Relaxed crystal structures

Cs2NaTaSe4 (Fddd), relaxed in r2SCAN+rVV10:
{"group": "Fddd", "origin": 2, "cell": {"a": 6.784, "b": 14.208, "c": 24.819}, "sites": [["Cs", "16g", 0.125, 0.125, 0.4445], ["Na", "8a", 0.125, 0.125, 0.125], ["Ta", "8b", 0.125, 0.125, 0.625], ["Se", "32h", 0.0767, 0.2763, 0.9311]]}

Na3TaSe4 (I-43m), relaxed in r2SCAN+rVV10:
{"group": "I-43m", "cell": {"a": 7.398}, "sites": [["Na", "6b", 0, 0.5, 0.5], ["Ta", "2a", 0, 0, 0], ["Se", "8c", 0.1878, 0.1878, 0.1878]]}

Na5TaWSe8 (P-4), relaxed in r2SCAN+rVV10:
{"group": "P-4", "cell": {"a": 7.277, "c": 7.689}, "sites": [["Na", "1a", 0, 0, 0], ["Na", "2g", 0, 0.5, 0.0801], ["Na", "2g", 0, 0.5, 0.5634], ["Ta", "1b", 0, 0, 0.5], ["W", "1c", 0.5, 0.5, 0], ["Se", "4h", 0.1604, 0.2152, 0.3189], ["Se", "4h", 0.2866, 0.345, 0.8286]]}

Na5WSbSe8 (P-4), relaxed in r2SCAN+rVV10:
{"group": "P-4", "cell": {"a": 7.341, "c": 7.481}, "sites": [["Na", "1a", 0, 0, 0], ["Na", "2g", 0, 0.5, 0.0581], ["Na", "2g", 0, 0.5, 0.5446], ["Sb", "1b", 0, 0, 0.5], ["W", "1c", 0.5, 0.5, 0], ["Se", "4h", 0.1787, 0.2105, 0.3069], ["Se", "4h", 0.2981, 0.3372, 0.8211]]}

Na5WSbSe8 (C2), relaxed in r2SCAN+rVV10:
{"group": "C2", "cell": {"a": 14.352, "b": 15.938, "c": 10.12, "beta": 134.56}, "sites": [["Na", "2a", 0, 0, 0], ["Na", "2b", 0, 0.2257, 0.5], ["Na", "4c", 0.2162, 0.4572, 0.9939], ["Na", "4c", 0.2284, 0.7695, 0.504], ["Na", "4c", 0.2396, 0.708, 0.9786], ["Na", "4c", 0.2479, 0.0297, 0.5054], ["W", "2a", 0, 0.7516, 0], ["W", "2b", 0, 0.4942, 0.5], ["Sb", "2a", 0, 0.2338, 0], ["Sb", "2b", 0, 0.9808, 0.5], ["Se", "4c", 0.0162, 0.3167, 0.807], ["Se", "4c", 0.0167, 0.579, 0.7027], ["Se", "4c", 0.031, 0.8359, 0.8465], ["Se", "4c", 0.0378, 0.0715, 0.7352], ["Se", "4c", 0.185, 0.4097, 0.6661], ["Se", "4c", 0.1851, 0.6679, 0.2129], ["Se", "4c", 0.1985, 0.1442, 0.218], ["Se", "4c", 0.2081, 0.9042, 0.6712]]}

Na5WSbSe8 (C2), relaxed in r2SCAN:
{"group": "C2", "cell": {"a": 14.371, "b": 16.573, "c": 10.127, "beta": 134.48}, "sites": [["Na", "2a", 0, 0, 0], ["Na", "2b", 0, 0.2107, 0.5], ["Na", "4c", 0.2134, 0.4462, 0.9907], ["Na", "4c", 0.2295, 0.7702, 0.5068], ["Na", "4c", 0.2379, 0.6975, 0.9782], ["Na", "4c", 0.248, 0.0306, 0.5067], ["W", "2a", 0, 0.749, 0], ["W", "2b", 0, 0.4895, 0.5], ["Sb", "2a", 0, 0.2275, 0], ["Sb", "2b", 0, 0.9766, 0.5], ["Se", "4c", 0.0201, 0.3064, 0.8103], ["Se", "4c", 0.02, 0.5702, 0.7065], ["Se", "4c", 0.0346, 0.8296, 0.8506], ["Se", "4c", 0.0408, 0.0636, 0.7379], ["Se", "4c", 0.1848, 0.4089, 0.6625], ["Se", "4c", 0.1844, 0.6686, 0.2162], ["Se", "4c", 0.1988, 0.1424, 0.2213], ["Se", "4c", 0.208, 0.9041, 0.6671]]}

Na8Ta2WSe12 (Cc), relaxed in r2SCAN+rVV10:
{"group": "Cc", "cell": {"a": 18.891, "b": 10.217, "c": 12.841, "beta": 94.77}, "sites": [["Na", "4a", 0, 0.0007, 0], ["Na", "4a", 0.0574, 0.2691, 0.6947], ["Na", "4a", 0.1078, 0.2583, 0.1423], ["Na", "4a", 0.215, 0.2729, 0.4915], ["Na", "4a", 0.257, 0.2717, 0.939], ["Na", "4a", 0.3065, 0.0022, 0.6451], ["Na", "4a", 0.378, 0.2462, 0.3432], ["Na", "4a", 0.4323, 0.2611, 0.799], ["Ta", "4a", 0.1529, 0.0021, 0.8279], ["Ta", "4a", 0.3301, 0.4951, 0.1451], ["W", "4a", 0.4905, 0.002, 0.4889], ["Se", "4a", 0.0853, 0.1891, 0.3637], ["Se", "4a", 0.1057, 0.1903, 0.909], ["Se", "4a", 0.1085, 0.4742, 0.5501], ["Se", "4a", 0.1462, 0.0371, 0.6425], ["Se", "4a", 0.2623, 0.3012, 0.1751], ["Se", "4a", 0.2749, 0.0272, 0.3963], ["Se", "4a", 0.2823, 0.3066, 0.7126], ["Se", "4a", 0.333, 0.4768, 0.46], ["Se", "4a", 0.4262, 0.1807, 0.0333], ["Se", "4a", 0.4463, 0.188, 0.5662], ["Se", "4a", 0.4487, 0.4617, 0.2219], ["Se", "4a", 0.4776, 0.0244, 0.3076]]}

Na5TaWSe8 (C2), relaxed in r2SCAN+rVV10:
{"group": "C2", "cell": {"a": 14.274, "b": 16.287, "c": 10.039, "beta": 134.75}, "sites": [["Na", "2a", 0, 0, 0], ["Na", "2b", 0, 0.2267, 0.5], ["Na", "4c", 0.2202, 0.4466, 0.9966], ["Na", "4c", 0.241, 0.7759, 0.5098], ["Na", "4c", 0.2363, 0.6977, 0.9681], ["Na", "4c", 0.2531, 0.0303, 0.5174], ["W", "2a", 0, 0.7495, 0], ["W", "2b", 0, 0.4906, 0.5], ["Ta", "2a", 0, 0.2286, 0], ["Ta", "2b", 0, 0.9834, 0.5], ["Se", "4c", 0.032, 0.3073, 0.8308], ["Se", "4c", 0.0256, 0.5719, 0.7141], ["Se", "4c", 0.033, 0.8317, 0.8476], ["Se", "4c", 0.0424, 0.0678, 0.7343], ["Se", "4c", 0.1866, 0.4088, 0.6593], ["Se", "4c", 0.1876, 0.6682, 0.2177], ["Se", "4c", 0.1903, 0.1442, 0.2262], ["Se", "4c", 0.1928, 0.9026, 0.6529]]}

Na5VWSe8 (C2), relaxed in r2SCAN+rVV10:
{"group": "C2", "cell": {"a": 14.18, "b": 15.997, "c": 9.972, "beta": 134.63}, "sites": [["Na", "2a", 0, 0, 0], ["Na", "2b", 0, 0.2285, 0.5], ["Na", "4c", 0.223, 0.451, 1.0015], ["Na", "4c", 0.2412, 0.778, 0.5145], ["Na", "4c", 0.2399, 0.7017, 0.971], ["Na", "4c", 0.25, 0.0327, 0.516], ["W", "2a", 0, 0.7521, 0], ["W", "2b", 0, 0.4931, 0.5], ["V", "2a", 0, 0.23, 0], ["V", "2b", 0, 0.9886, 0.5], ["Se", "4c", 0.0295, 0.3097, 0.8407], ["Se", "4c", 0.0247, 0.5764, 0.7137], ["Se", "4c", 0.0321, 0.8357, 0.8451], ["Se", "4c", 0.0398, 0.0701, 0.7244], ["Se", "4c", 0.1869, 0.4094, 0.6597], ["Se", "4c", 0.1888, 0.6696, 0.2181], ["Se", "4c", 0.1813, 0.1475, 0.2154], ["Se", "4c", 0.1804, 0.9072, 0.643]]}

Na13Ta3W2Se20 (Cc), relaxed in r2SCAN+rVV10:
{"group": "Cc", "cell": {"a": 18.831, "b": 10.151, "c": 25.994, "beta": 124.05}, "sites": [["W", "4a", 0.0078, 0.0021, -0.0009], ["Ta", "4a", 0.7997, 0.002, 0.2044], ["Ta", "4a", 0.5985, 0.0048, 0.3979], ["W", "4a", 0.4023, -0.001, 0.5989], ["Ta", "4a", 0.1978, -0.005, 0.8024], ["Na", "4a", 0.7051, 0.0007, 0.3029], ["Na", "4a", 0.2962, -0.0063, 0.7035], ["Na", "4a", 0.108, 1.0114, 0.8986], ["Na", "4a", 0.1553, 0.7256, 0.0833], ["Na", "4a", 0.9673, 0.7538, 0.2822], ["Na", "4a", 0.7681, 0.7656, 0.4873], ["Na", "4a", 0.5625, 0.7335, 0.6836], ["Na", "4a", 0.3725, 0.7626, 0.8849], ["Na", "4a", 0.1283, 0.2719, 0.1125], ["Na", "4a", 0.9332, 0.2526, 0.3145], ["Na", "4a", 0.7559, 0.2175, 0.5265], ["Na", "4a", 0.5214, 0.2646, 0.7108], ["Na", "4a", 0.3466, 0.2254, 0.9199], ["Se", "4a", 0.0869, 0.9733, 0.1067], ["Se", "4a", 0.8626, 0.0251, 0.9587], ["Se", "4a", 0.0583, 0.1896, 0.9785], ["Se", "4a", 0.026, 0.8191, 0.9537], ["Se", "4a", 0.8865, 0.97, 0.3151], ["Se", "4a", 0.6528, 0.0326, 0.1687], ["Se", "4a", 0.8435, 0.2011, 0.1793], ["Se", "4a", 0.81, 0.8057, 0.1568], ["Se", "4a", 0.6707, 0.9662, 0.5068], ["Se", "4a", 0.4467, 0.0365, 0.3471], ["Se", "4a", 0.661, 0.1959, 0.3832], ["Se", "4a", 0.6172, 0.815, 0.3517], ["Se", "4a", 0.4777, 0.9704, 0.7062], ["Se", "4a", 0.2565, 0.0204, 0.5567], ["Se", "4a", 0.4497, 0.1897, 0.5781], ["Se", "4a", 0.4247, 0.8166, 0.5556], ["Se", "4a", 0.2789, 0.9578, 0.9124], ["Se", "4a", 0.0488, 0.0305, 0.7604], ["Se", "4a", 0.252, 0.1875, 0.7815], ["Se", "4a", 0.209, 0.8056, 0.7522]]}

NaScHfSe4 (P21/m), relaxed in r2SCAN:
{"group": "P2_1/m", "cell": {"a": 6.645, "b": 7.658, "c": 7.592, "beta": 106.75}, "sites": [["Na", "2e", 0.1662, 0.25, 0.5045], ["Sc", "2e", -0.0019, 0.25, 0.9932], ["Hf", "2b", 0.5, 0, 0], ["Se", "2e", 0.4033, 0.25, 0.2086], ["Se", "2e", 0.5923, 0.25, 0.7878], ["Se", "4f", 0.8993, 0.0027, 0.2115]]}

Na5WSbSe8 (Fdd2), relaxed in r2SCAN+rVV10:
{"group": "Fdd2", "cell": {"a": 27.977, "b": 29.026, "c": 8.154}, "sites": [["Na", "8a", 0, 0, 0], ["Na", "8a", 0, 0, 0.4401], ["Na", "16b", -0.0003, 0.245, 0.0091], ["Na", "16b", 0.1063, 0.1251, 0.4412], ["Na", "16b", 0.116, 0.335, 0.1919], ["Na", "16b", 0.1195, 0.471, 0.2116], ["W", "16b", 0.0064, 0.1138, 0.7857], ["Sb", "16b", 0.123, 0.0019, 0.2935], ["Se", "16b", 0.0069, 0.3466, 0.0448], ["Se", "16b", 0.0494, 0.1577, -0.0315], ["Se", "16b", 0.0514, 0.0485, 0.7195], ["Se", "16b", 0.0609, 0.0592, 0.2188], ["Se", "16b", 0.065, 0.4056, 0.4149], ["Se", "16b", 0.0732, 0.2883, 0.7505], ["Se", "16b", 0.0804, 0.2359, 0.2882], ["Se", "16b", 0.0823, 0.4323, 0.9029]]}

Na5WSbSe8 (Pnc2), relaxed in r2SCAN+rVV10:
{"group": "Pnc2", "cell": {"a": 10.331, "b": 10.295, "c": 7.644}, "sites": [["W", "2a", 0, 0, 0], ["Sb", "2b", 0.5, 0, 0.498], ["Na", "2b", 0.5, 0, 0.0029], ["Na", "4c", 0.7592, 0.2399, 0.4442], ["Na", "4c", 0.2463, 0.2409, 0.5622], ["Se", "4c", 0.9807, 0.1828, 0.1757], ["Se", "4c", 0.1846, 0.02, 0.8269], ["Se", "4c", 0.4763, 0.6958, 0.1867], ["Se", "4c", 0.6973, 0.5215, 0.8138]]}

Na5WSbSe8 (I-4m2), relaxed in r2SCAN+rVV10:
{"group": "I-4m2", "cell": {"a": 10.379, "c": 14.886}, "sites": [["Na", "2a", 0, 0, 0], ["Na", "2c", 0, 0.5, 0.25], ["Na", "8g", 0.2704, 0.2704, 0], ["Na", "8h", 0.2869, 0.7869, 0.25], ["W", "4e", 0, 0, 0.2625], ["Sb", "4f", 0, 0.5, 0.5009], ["Se", "8i", 0.1805, 0, 0.3552], ["Se", "8i", 0.1824, 0, 0.8284], ["Se", "8i", 0.2963, 0, 0.0918], ["Se", "8i", 0.3094, 0, 0.5998]]}
